Relaxed structures from a DFT study of an O vacancy near the interface of Al2O3 on 4H-SiC(0001)

They can include metastable forms and reference structures, such as a clean host or a free molecule. Learned potentials proposed many of the starting structures, and made any amorphous part.

A periodic cell (Al50C75H4O80Si75, charge +1, net moment 1 μB), relaxed in HSE06:
284
Lattice="11.0974 0 0 -0.4268 11.0892 0 0.2194 0.2714 24.2736" pbc="T T T"
C 8.177 0.799 0.111
C 10.325 3.084 0.21
C 7.312 3.747 0.205
C 4.281 4.442 0.185
C 6.489 6.655 0.212
C 0.442 8.209 0.216
C 8.686 8.913 0.229
C 5.589 9.632 0.171
C 0.056 0.092 0.288
C 5.17 1.515 0.317
C 3.427 7.519 0.263
C 2.585 10.482 0.271
C 2.217 2.34 0.383
C 1.292 5.233 0.372
C 9.458 5.976 0.425
Si 6.485 0.264 0.799
Si 8.604 2.52 0.783
Si 5.605 3.268 0.838
Si 4.739 6.195 0.757
Si 6.895 8.4 0.778
Si 8.998 10.679 0.846
Si 0.457 1.842 0.878
Si 7.728 5.446 0.899
Si 1.706 7.012 0.868
Si 3.921 9.209 0.893
Si 0.873 9.9 0.887
Si 3.488 1.069 0.99
Si 2.635 4.055 1.013
Si 10.703 4.736 1.048
Si 9.912 7.696 0.981
C 6.462 0.284 2.725
C 8.592 2.508 2.721
C 5.595 3.256 2.749
C 4.729 6.218 2.702
C 6.9 8.428 2.707
C 3.466 1.042 2.834
C 0.482 1.79 2.776
C 7.723 5.459 2.787
C 1.744 6.957 2.777
C 9.872 7.695 2.84
C 3.885 9.193 2.774
C 0.908 9.914 2.78
C 9.013 10.653 2.75
C 2.611 4.014 2.856
C 10.71 4.728 2.882
Si 1.747 0.545 3.417
Si 9.86 1.286 3.387
Si 6.884 2.012 3.36
Si 3.904 2.773 3.432
Si 8.986 4.219 3.423
Si 6.006 4.983 3.379
Si 3.04 5.748 3.413
Si 8.149 7.191 3.399
Si 5.179 7.937 3.354
Si 2.182 8.68 3.41
Si 10.29 9.428 3.413
Si 7.308 10.148 3.374
Si 4.338 10.895 3.415
Si 0.901 3.495 3.456
Si 0.052 6.465 3.454
C 1.746 0.532 5.31
C 9.857 1.273 5.294
C 6.868 2.002 5.275
C 3.885 2.749 5.315
C 0.898 3.483 5.333
C 8.991 4.218 5.313
C 5.999 4.973 5.282
C 3.031 5.721 5.308
C 0.045 6.451 5.334
C 8.143 7.189 5.297
C 5.167 7.928 5.276
C 2.18 8.667 5.31
C 10.287 9.417 5.306
C 7.299 10.138 5.284
C 4.315 10.881 5.311
Si 6.448 0.276 5.921
Si 3.455 1.021 5.928
Si 0.465 1.756 5.934
Si 8.566 2.492 5.917
Si 5.594 3.241 5.906
Si 2.608 3.986 5.928
Si 10.706 4.715 5.926
Si 7.708 5.46 5.904
Si 4.734 6.208 5.921
Si 1.754 6.943 5.937
Si 9.851 7.689 5.916
Si 6.867 8.42 5.923
Si 3.889 9.154 5.933
Si 0.897 9.895 5.929
Si 8.999 10.637 5.922
C 6.432 0.259 7.82
C 3.445 1.01 7.82
C 0.464 1.744 7.827
C 8.556 2.48 7.811
C 5.584 3.231 7.791
C 2.602 3.972 7.817
C 10.704 4.704 7.812
C 7.707 5.452 7.787
C 4.725 6.199 7.82
C 1.747 6.924 7.828
C 9.848 7.679 7.798
C 6.862 8.41 7.826
C 3.878 9.143 7.847
C 0.894 9.876 7.821
C 8.994 10.625 7.821
Si 5.157 1.505 8.427
Si 2.175 2.249 8.446
Si 10.264 2.971 8.419
Si 7.279 3.731 8.419
Si 4.314 4.463 8.432
Si 1.32 5.195 8.433
Si 9.413 5.951 8.394
Si 6.436 6.68 8.442
Si 0.458 8.148 8.434
Si 10.709 11.099 8.444
Si 8.127 0.751 8.45
Si 3.443 7.42 8.474
Si 8.571 8.898 8.458
Si 5.585 9.624 8.495
Si 2.591 10.377 8.467
C 5.146 1.502 10.301
C 10.244 2.955 10.318
C 7.267 3.728 10.314
C 4.309 4.451 10.326
C 1.311 5.172 10.343
C 9.414 5.942 10.257
C 6.434 6.659 10.326
C 0.457 8.121 10.33
C 10.71 11.08 10.339
C 8.104 0.735 10.363
C 2.172 2.255 10.364
C 3.419 7.404 10.41
C 8.582 8.887 10.367
C 5.579 9.595 10.434
C 2.577 10.376 10.387
Si 10.669 4.696 10.838
Si 0.452 1.73 10.899
Si 8.512 2.474 10.866
Si 5.576 3.215 10.948
Si 2.618 3.978 10.947
Si 7.726 5.45 10.929
Si 4.742 6.168 10.948
Si 9.852 7.63 10.927
Si 6.379 0.259 10.998
Si 3.456 1.029 10.952
Si 1.701 6.883 10.957
Si 6.893 8.341 11.042
Si 3.849 9.133 11.013
Si 0.87 9.829 10.975
Si 8.991 10.619 10.954
H 0.443 1.716 12.38
H 4.708 6.137 12.448
O 8.395 2.519 12.534
O 10.565 4.768 12.467
O 6.151 0.354 12.63
O 3.562 1.119 12.625
O 5.542 3.138 12.612
O 2.788 4.052 12.619
O 7.921 5.46 12.556
O 9.927 7.548 12.629
O 7.06 8.094 12.615
O 0.806 9.567 12.633
O 9.101 10.711 12.591
O 1.584 6.8 12.678
O 3.679 9.245 12.676
Al 9.061 4.139 13.485
Al 4.211 10.892 13.515
Al 10.989 6.132 13.643
Al 8.19 7.173 13.645
Al 6.825 2.334 13.731
Al 3.775 2.805 13.664
Al 2.029 8.567 13.749
Al 9.622 1.081 13.771
Al 10.263 9.41 13.767
Al 2.677 5.465 13.948
O 10.248 2.755 14.138
O 10.601 11.145 14.377
O 7.974 1.021 14.55
O 9.464 5.684 14.481
O 5.033 1.853 14.632
O 2.055 2.117 14.639
O 7.656 3.761 14.612
O 1.06 4.96 14.564
O 8.81 8.751 14.584
O 2.62 10.315 14.584
O 2.954 7.145 14.704
O 3.888 4.374 14.794
O 0.425 8.305 14.783
Al 1.602 0.38 14.9
Al 0.645 3.23 14.947
O 5.148 10.43 15.125
O 7.375 6.831 15.258
Al 7.838 5.174 15.73
Al 6.708 11.156 15.725
Al 3.798 9.665 16.08
Al 8.123 8.323 16.179
Al 4.818 1.39 16.309
Al 4.544 4.418 16.448
Al 2.982 7.167 16.507
O 0.097 2.831 16.634
O 0.716 11.173 16.577
Al 0.431 8.184 16.698
O 2.234 8.93 16.686
O 6.497 1.392 16.849
O 6.341 4.394 16.773
O 7.448 10.012 16.828
O 4.524 8.115 16.888
O 3.497 11.157 17.022
O 9.089 5.216 17.105
O 1.315 6.677 17.111
O 9.72 8.123 17.093
O 4.177 2.805 17.164
O 3.494 5.576 17.296
Al 0.356 1.312 17.666
Al 6.936 2.939 17.726
Al 10.089 3.811 17.726
O 7.331 7.494 17.714
Al 1.871 10.532 17.794
O 8.648 2.767 18.055
Al 8.895 6.69 18.211
Al 5.687 7.847 18.227
Al 1.908 5.447 18.331
O 10.216 0.223 18.488
O 1.957 1.248 18.505
O 0.596 9.138 18.496
Al 3.373 2.261 18.634
Al 7.173 10.375 18.622
O 5.598 9.566 18.875
O 10.788 2.609 19.091
Al 9.986 9.267 19.074
O 2.444 3.727 19.155
Al 9.222 1.514 19.338
O 2.707 10.026 19.257
O 7.49 0.892 19.418
O 6.249 3.535 19.36
O 4.678 1.248 19.485
O 5.443 6.533 19.522
O 9.924 7.416 19.476
O 8.3 5.6 19.599
O 8.247 9.403 19.574
Al 4.314 10.502 19.662
O 1.748 6.557 19.758
Al 1.833 8.469 19.805
Al 6.634 5.226 19.875
Al 1.113 2.942 20.061
Al 5.896 2.179 20.493
O 3.466 8.232 20.574
Al 9.476 6.356 20.875
O 10.239 9.829 20.923
Al 4.461 6.944 21.041
O 1.533 1.468 21.079
O 9.642 1.279 21.17
O 0.704 4.224 21.181
Al 1.526 5.86 21.444
Al 8.55 9.238 21.386
O 4.519 10.395 21.437
Al 11.171 0.385 21.495
O 1.392 9.093 21.493
O 4.407 2.632 21.597
O 3.452 5.538 21.618
O 6.553 5.212 21.715
O 8.294 7.449 21.654
O 7.202 2.377 21.786
O 11.035 6.862 21.777
O 5.747 7.928 21.871
O 7.296 10.413 21.935
O 9.269 4.728 21.987
Al 3.048 9.361 22.038
Al 2.998 1.481 22.145
Al 8.28 0.995 22.355
Al 7.688 4.004 22.506
Al 6.923 6.832 22.549
Al 0.035 8.539 22.548
Al 5.776 9.651 22.47
Al 3.92 4.122 22.631
Al 10.855 4.242 22.718
O 2.753 10.986 23.045
O 0.366 0.335 23.149
O 3.514 8.07 23.128
O 9.385 9.15 23.101
O 2.631 2.837 23.21
O 1.259 5.261 23.231
H 5.361 1.779 23.497
H 9.728 6.291 23.61

A periodic cell (Al50C75H4O80Si75, charge +1, net moment 1 μB), relaxed in HSE06:
284
Lattice="11.0974 0 0 -0.4268 11.0892 0 0.2194 0.2714 24.2736" pbc="T T T"
C 8.177 0.789 0.109
C 10.319 3.077 0.208
C 7.304 3.737 0.214
C 4.275 4.442 0.183
C 6.497 6.653 0.193
C 0.439 8.199 0.241
C 8.687 8.9 0.216
C 5.598 9.628 0.18
C 0.045 0.079 0.297
C 5.171 1.509 0.327
C 3.426 7.515 0.272
C 2.582 10.484 0.288
C 2.209 2.343 0.368
C 1.282 5.233 0.372
C 9.454 5.968 0.426
Si 6.486 0.262 0.805
Si 8.599 2.51 0.784
Si 5.596 3.264 0.843
Si 4.742 6.192 0.75
Si 6.898 8.392 0.781
Si 0.453 1.834 0.868
Si 7.723 5.441 0.896
Si 1.706 7.006 0.883
Si 3.925 9.207 0.897
Si 0.87 9.896 0.9
Si 8.992 10.669 0.851
Si 3.486 1.073 0.989
Si 2.631 4.054 1.006
Si 9.905 7.687 0.991
Si 10.698 4.73 1.05
C 6.458 0.281 2.728
C 8.587 2.503 2.719
C 4.727 6.217 2.697
C 6.896 8.422 2.708
C 3.459 1.047 2.833
C 0.476 1.783 2.768
C 5.588 3.255 2.751
C 2.604 4.013 2.85
C 7.717 5.456 2.784
C 1.741 6.954 2.784
C 9.865 7.69 2.845
C 3.881 9.194 2.776
C 0.902 9.911 2.787
C 9.002 10.642 2.752
C 10.704 4.724 2.882
Si 1.742 0.543 3.416
Si 9.853 1.279 3.382
Si 6.877 2.01 3.36
Si 3.897 2.774 3.431
Si 8.979 4.215 3.421
Si 6.001 4.982 3.379
Si 3.038 5.746 3.412
Si 8.143 7.187 3.403
Si 5.175 7.935 3.355
Si 2.179 8.678 3.413
Si 10.284 9.424 3.416
Si 7.3 10.142 3.378
Si 4.332 10.897 3.415
Si 0.895 3.491 3.45
Si 0.047 6.461 3.456
C 1.741 0.532 5.306
C 9.851 1.271 5.288
C 6.861 2.001 5.273
C 3.879 2.751 5.312
C 0.893 3.481 5.326
C 8.984 4.218 5.309
C 5.993 4.974 5.28
C 3.027 5.72 5.306
C 0.04 6.45 5.333
C 8.136 7.188 5.298
C 5.161 7.928 5.277
C 2.176 8.668 5.311
C 10.281 9.416 5.305
C 7.291 10.136 5.285
C 4.309 10.882 5.309
Si 6.441 0.275 5.92
Si 3.448 1.022 5.925
Si 0.46 1.755 5.927
Si 8.559 2.49 5.91
Si 5.587 3.243 5.903
Si 2.602 3.986 5.923
Si 10.7 4.714 5.92
Si 7.701 5.459 5.904
Si 4.729 6.209 5.922
Si 1.75 6.943 5.936
Si 9.845 7.688 5.915
Si 6.861 8.419 5.926
Si 3.885 9.154 5.935
Si 0.892 9.896 5.928
Si 8.993 10.636 5.92
C 6.425 0.26 7.819
C 3.438 1.013 7.814
C 0.459 1.745 7.816
C 8.548 2.479 7.802
C 5.577 3.234 7.787
C 2.596 3.975 7.81
C 10.698 4.705 7.803
C 7.699 5.453 7.784
C 4.719 6.203 7.82
C 1.742 6.928 7.824
C 9.843 7.68 7.795
C 6.856 8.412 7.83
C 3.874 9.146 7.848
C 0.889 9.879 7.817
C 8.988 10.625 7.816
Si 8.121 0.751 8.444
Si 5.151 1.508 8.421
Si 2.168 2.253 8.439
Si 10.257 2.969 8.403
Si 7.273 3.731 8.414
Si 4.306 4.467 8.428
Si 1.315 5.199 8.425
Si 9.407 5.953 8.386
Si 6.429 6.682 8.445
Si 0.453 8.15 8.431
Si 10.702 11.103 8.436
Si 3.437 7.424 8.478
Si 8.566 8.898 8.458
Si 5.58 9.627 8.501
Si 2.587 10.382 8.463
C 9.408 5.944 10.245
C 5.139 1.508 10.292
C 10.236 2.952 10.293
C 7.263 3.727 10.309
C 4.3 4.458 10.32
C 1.303 5.178 10.33
C 6.428 6.663 10.329
C 0.452 8.129 10.324
C 10.702 11.088 10.328
C 8.101 0.734 10.354
C 2.163 2.263 10.354
C 3.411 7.412 10.418
C 8.58 8.888 10.368
C 5.576 9.602 10.447
C 2.573 10.386 10.377
Si 10.661 4.69 10.805
Si 3.447 1.04 10.944
Si 0.444 1.737 10.886
Si 8.511 2.472 10.851
Si 5.567 3.221 10.938
Si 2.608 3.987 10.944
Si 7.722 5.45 10.923
Si 9.851 7.629 10.925
Si 8.988 10.62 10.949
Si 6.376 0.274 10.994
Si 4.734 6.174 10.951
Si 1.689 6.888 10.958
Si 3.841 9.146 11.019
Si 0.865 9.842 10.957
Si 6.895 8.341 11.053
H 0.42 1.733 12.368
O 10.553 4.725 12.433
O 8.411 2.491 12.524
O 7.92 5.449 12.545
H 4.703 6.141 12.451
O 6.16 0.412 12.628
O 3.553 1.143 12.613
O 5.533 3.15 12.598
O 2.769 4.068 12.61
O 9.936 7.522 12.622
O 7.085 8.09 12.623
O 0.798 9.616 12.612
O 9.101 10.719 12.591
O 1.545 6.795 12.673
O 3.669 9.284 12.679
Al 9.041 4.143 13.469
Al 4.211 10.946 13.524
Al 10.987 6.075 13.565
Al 9.593 1.135 13.75
Al 6.798 2.306 13.701
Al 3.764 2.838 13.654
Al 8.23 7.186 13.662
Al 2.021 8.653 13.762
Al 10.254 9.505 13.77
Al 2.676 5.505 13.981
O 10.226 2.796 14.149
O 10.58 11.232 14.372
O 9.474 5.688 14.451
O 7.964 1.031 14.555
O 5.013 1.856 14.617
O 2.04 2.136 14.644
O 7.622 3.758 14.571
O 1.051 4.976 14.551
O 8.836 8.762 14.597
O 2.624 10.368 14.585
O 2.873 7.213 14.72
O 3.884 4.371 14.772
O 0.435 8.554 14.797
Al 1.589 0.404 14.897
Al 0.64 3.255 14.932
O 5.156 10.451 15.092
O 7.418 6.846 15.282
Al 7.773 5.148 15.7
Al 6.685 11.177 15.732
Al 3.812 9.715 16.07
Al 8.152 8.379 16.21
Al 4.809 1.467 16.315
Al 4.539 4.479 16.447
O 0.095 2.868 16.623
Al 2.949 7.199 16.552
Al 0.426 8.485 16.633
O 0.7 11.151 16.579
O 2.242 9.015 16.738
O 6.492 1.422 16.848
O 6.366 4.386 16.775
O 7.392 10.012 16.837
O 4.523 8.24 16.868
O 3.523 11.21 17.01
O 9.037 5.163 17.074
O 1.127 6.869 17.063
O 4.188 2.853 17.208
O 3.724 5.779 17.157
O 9.746 8.533 17.177
Al 0.419 1.381 17.651
Al 10.07 3.775 17.721
O 7.304 7.464 17.719
Al 6.907 2.944 17.755
Al 1.937 10.616 17.801
O 8.628 2.79 18.128
Al 5.607 7.792 18.197
Al 8.642 6.442 18.265
O 10.233 0.309 18.429
O 2.003 1.263 18.454
Al 0.591 6.186 18.56
O 0.59 9.213 18.587
Al 7.143 10.304 18.636
Al 3.454 2.238 18.719
Al 9.96 9.609 18.816
O 5.602 9.488 18.957
O 10.856 2.649 19.078
O 10.12 6.715 19.229
O 2.711 10.116 19.3
O 7.562 0.806 19.405
Al 9.223 1.535 19.354
O 6.174 3.484 19.388
O 4.742 1.182 19.542
O 8.316 9.299 19.476
O 2.73 3.482 19.636
O 5.354 6.546 19.563
O 8.085 5.527 19.662
Al 4.341 10.449 19.745
Al 6.427 5.172 19.936
O 1.619 6.771 19.855
Al 1.805 8.636 19.893
Al 1.183 2.946 20.123
Al 5.853 2.165 20.568
O 3.446 8.338 20.625
O 10.21 9.882 20.827
Al 9.447 6.2 20.891
O 1.5 1.43 21.127
O 0.63 4.292 21.148
Al 4.402 7.012 21.079
O 9.66 1.311 21.164
Al 8.591 9.21 21.314
Al 11.171 0.369 21.504
Al 1.504 5.896 21.468
O 8.29 7.41 21.526
O 4.54 10.423 21.521
O 1.359 9.18 21.585
O 4.462 2.614 21.704
O 3.402 5.603 21.654
O 7.212 2.347 21.789
O 6.471 5.179 21.769
O 10.953 6.888 21.776
O 5.748 7.939 21.882
O 7.339 10.382 21.9
O 9.227 4.691 21.994
Al 2.996 1.519 22.141
Al 3.037 9.422 22.119
Al 8.308 0.973 22.346
Al 7.64 3.973 22.524
Al 6.932 6.831 22.516
Al 5.816 9.652 22.487
Al 3.907 4.151 22.619
Al 0.02 8.521 22.6
Al 10.839 4.233 22.721
O 3.502 8.074 23.14
O 9.364 9.061 23.076
O 2.722 11.034 23.071
O 2.582 2.881 23.191
O 1.212 5.293 23.231
O -0.18 11.327 23.165
H 5.357 1.778 23.509
H 9.729 6.295 23.611

A periodic cell (Al50C75H4O80Si75), relaxed in HSE06:
284
Lattice="11.0974 0 0 -0.4268 11.0892 0 0.2194 0.2714 24.2736" pbc="T T T"
C 8.183 0.78 0.116
C 10.322 3.074 0.204
C 7.311 3.732 0.21
C 4.284 4.434 0.173
C 6.5 6.647 0.196
C 0.434 8.202 0.218
C 8.676 8.892 0.234
C 5.598 9.619 0.184
C 0.049 0.066 0.299
C 5.179 1.502 0.329
C 3.428 7.51 0.278
C 2.588 10.476 0.287
C 2.223 2.336 0.353
C 1.287 5.231 0.367
C 9.459 5.964 0.423
Si 4.745 6.184 0.746
Si 6.49 0.253 0.804
Si 0.461 1.828 0.848
Si 8.605 2.505 0.78
Si 5.603 3.258 0.837
Si 6.896 8.385 0.79
Si 7.729 5.435 0.89
Si 1.7 7.008 0.869
Si 3.926 9.201 0.899
Si 0.875 9.886 0.895
Si 8.995 10.66 0.857
Si 3.492 1.066 0.985
Si 2.638 4.05 0.989
Si 10.704 4.727 1.045
Si 9.91 7.685 0.982
C 6.463 0.275 2.73
C 8.592 2.498 2.718
C 5.595 3.25 2.748
C 4.731 6.211 2.697
C 6.896 8.416 2.716
C 3.465 1.041 2.831
C 0.483 1.776 2.756
C 2.61 4.007 2.84
C 7.722 5.451 2.783
C 1.743 6.951 2.778
C 9.871 7.685 2.842
C 3.886 9.188 2.78
C 0.908 9.904 2.786
C 9.005 10.636 2.759
C 10.709 4.719 2.879
Si 1.747 0.538 3.41
Si 9.86 1.275 3.377
Si 6.883 2.005 3.357
Si 3.902 2.769 3.425
Si 0.902 3.484 3.44
Si 8.985 4.21 3.417
Si 6.006 4.977 3.375
Si 3.04 5.74 3.403
Si 8.149 7.182 3.4
Si 5.177 7.928 3.357
Si 2.183 8.672 3.411
Si 10.29 9.418 3.414
Si 7.304 10.137 3.38
Si 4.336 10.891 3.414
Si 0.052 6.457 3.451
C 1.746 0.529 5.302
C 9.858 1.268 5.285
C 6.867 1.997 5.271
C 3.885 2.747 5.308
C 0.899 3.477 5.32
C 8.99 4.214 5.306
C 5.999 4.97 5.278
C 3.032 5.716 5.3
C 0.046 6.446 5.33
C 8.142 7.184 5.296
C 5.166 7.923 5.277
C 2.181 8.663 5.31
C 10.287 9.412 5.304
C 7.296 10.133 5.286
C 4.314 10.878 5.309
Si 6.446 0.272 5.92
Si 3.454 1.019 5.922
Si 0.466 1.752 5.923
Si 8.566 2.487 5.907
Si 5.593 3.239 5.901
Si 2.608 3.982 5.919
Si 10.707 4.71 5.916
Si 7.707 5.455 5.901
Si 4.733 6.204 5.92
Si 1.756 6.939 5.933
Si 9.851 7.684 5.912
Si 6.866 8.415 5.924
Si 3.89 9.15 5.934
Si 0.898 9.893 5.925
Si 8.999 10.633 5.917
C 6.431 0.258 7.817
C 3.444 1.012 7.811
C 0.465 1.744 7.813
C 8.555 2.477 7.798
C 5.584 3.231 7.784
C 2.603 3.972 7.807
C 10.705 4.702 7.799
C 7.706 5.45 7.78
C 4.724 6.199 7.817
C 1.749 6.925 7.821
C 9.849 7.679 7.791
C 6.862 8.409 7.825
C 3.88 9.143 7.846
C 0.896 9.878 7.814
C 8.994 10.625 7.813
Si 8.127 0.75 8.444
Si 5.157 1.506 8.421
Si 2.174 2.251 8.438
Si 10.263 2.968 8.402
Si 7.28 3.728 8.412
Si 4.313 4.463 8.429
Si 1.321 5.196 8.424
Si 9.414 5.951 8.383
Si 6.436 6.679 8.441
Si 0.46 8.149 8.428
Si 10.708 11.101 8.435
Si 3.443 7.421 8.478
Si 8.572 8.898 8.454
Si 5.586 9.624 8.499
Si 2.593 10.38 8.462
C 9.416 5.946 10.24
C 5.145 1.506 10.291
C 10.243 2.953 10.291
C 7.27 3.725 10.303
C 4.308 4.455 10.32
C 1.311 5.177 10.327
C 6.435 6.661 10.322
C 0.46 8.13 10.316
C 10.709 11.089 10.325
C 8.105 0.736 10.353
C 2.169 2.263 10.353
C 3.418 7.41 10.416
C 8.586 8.892 10.359
C 5.583 9.598 10.44
C 2.58 10.386 10.375
Si 10.668 4.692 10.807
Si 3.454 1.04 10.946
Si 0.45 1.738 10.887
Si 8.518 2.474 10.857
Si 5.577 3.218 10.942
Si 7.73 5.448 10.918
Si 4.743 6.171 10.95
Si 9.858 7.635 10.919
Si 8.993 10.623 10.95
Si 6.379 0.268 10.994
Si 2.616 3.986 10.95
Si 1.695 6.888 10.959
Si 6.903 8.338 11.048
Si 3.848 9.144 11.021
Si 0.872 9.842 10.957
H 0.425 1.738 12.368
O 10.567 4.733 12.431
H 4.717 6.138 12.447
O 8.424 2.5 12.526
O 7.925 5.444 12.535
O 6.155 0.39 12.621
O 3.556 1.144 12.611
O 5.552 3.147 12.597
O 2.776 4.067 12.613
O 9.946 7.545 12.606
O 7.097 8.082 12.613
O 0.807 9.619 12.606
O 9.102 10.729 12.587
O 1.546 6.797 12.668
O 3.675 9.278 12.677
Al 9.053 4.169 13.487
Al 4.214 10.945 13.533
Al -0.09 6.09 13.564
Al 6.805 2.337 13.716
Al 3.725 2.818 13.685
Al 8.243 7.181 13.666
Al 9.6 1.151 13.754
Al 2.025 8.657 13.774
Al 10.256 9.504 13.77
Al 2.679 5.497 14.009
O 10.229 2.813 14.161
O 9.484 5.74 14.421
O 10.586 11.237 14.361
O 7.962 1.045 14.547
O 5.012 1.85 14.624
O 2.044 2.142 14.637
O 7.62 3.784 14.57
O 1.051 4.973 14.558
O 8.829 8.766 14.584
O 2.63 10.377 14.575
O 2.871 7.206 14.725
O 3.877 4.354 14.785
O 0.436 8.547 14.785
Al 1.591 0.409 14.908
Al 0.634 3.256 14.985
O 5.168 10.442 15.09
O 7.391 6.856 15.262
Al 7.714 5.161 15.729
Al 6.691 11.187 15.729
Al 3.827 9.707 16.08
Al 8.145 8.384 16.2
Al 4.825 1.473 16.335
Al 4.518 4.458 16.471
Al 2.922 7.192 16.577
Al 0.432 8.475 16.636
O 0.705 11.149 16.577
O 0.115 2.839 16.657
O 2.248 9.019 16.71
O 6.519 1.442 16.848
O 6.339 4.365 16.777
O 7.394 10.028 16.836
O 4.521 8.233 16.885
O 8.956 5.189 17.045
O 3.544 11.203 17.01
O 1.127 6.888 17.092
O 9.746 8.563 17.131
O 4.155 2.837 17.216
O 3.717 5.773 17.156
Al 0.411 1.357 17.686
O 7.314 7.485 17.712
Al 6.996 2.958 17.76
Al 10.211 3.899 17.828
Al 1.934 10.592 17.801
O 8.71 2.834 18.165
Al 5.625 7.801 18.199
Al 8.652 6.449 18.256
O 10.204 0.246 18.426
O 2.023 1.214 18.467
Al 0.488 6.053 18.531
O 0.598 9.239 18.57
Al 7.159 10.342 18.637
Al 3.46 2.196 18.733
Al 9.947 9.524 18.778
O 5.629 9.496 18.956
O 10.907 2.51 19.133
O 10.065 6.93 19.232
O 2.743 10.046 19.267
O 7.55 0.856 19.418
Al 9.268 1.536 19.355
O 6.214 3.473 19.38
O 4.764 1.152 19.535
O 8.31 9.337 19.496
O 5.385 6.53 19.55
O 2.775 3.41 19.71
O 8.115 5.526 19.662
Al 4.348 10.431 19.728
O 1.566 6.73 19.827
Al 6.461 5.158 19.929
Al 1.799 8.575 19.861
Al 1.2 2.913 20.151
Al 5.929 2.117 20.527
O 3.436 8.274 20.621
Al 9.456 6.24 20.857
O 10.224 9.794 20.922
Al 4.416 6.97 21.056
O 9.674 1.249 21.177
O 1.526 1.38 21.154
O 0.65 4.25 21.18
Al 8.565 9.2 21.322
Al 1.497 5.879 21.438
Al 11.193 0.325 21.507
O 8.273 7.408 21.526
O 4.529 10.387 21.505
O 3.416 5.574 21.642
O 1.377 9.171 21.554
O 4.527 2.573 21.704
O 7.252 2.339 21.792
O 6.477 5.166 21.766
O 10.948 6.88 21.782
O 5.739 7.916 21.885
O 7.314 10.377 21.906
O 9.231 4.706 21.991
Al 3.045 1.492 22.123
Al 3.038 9.386 22.095
Al 8.322 0.953 22.352
Al 7.659 3.968 22.514
Al 6.931 6.816 22.516
Al -0.015 8.567 22.537
Al 5.799 9.63 22.487
Al 3.939 4.12 22.59
Al 10.835 4.248 22.718
O 9.315 9.036 23.102
O 2.741 11.009 23.074
O 2.625 2.855 23.179
O 1.218 5.291 23.231
O 3.511 8.075 23.15
O -0.189 11.247 23.173
H 5.367 1.774 23.51
H 9.739 6.297 23.609
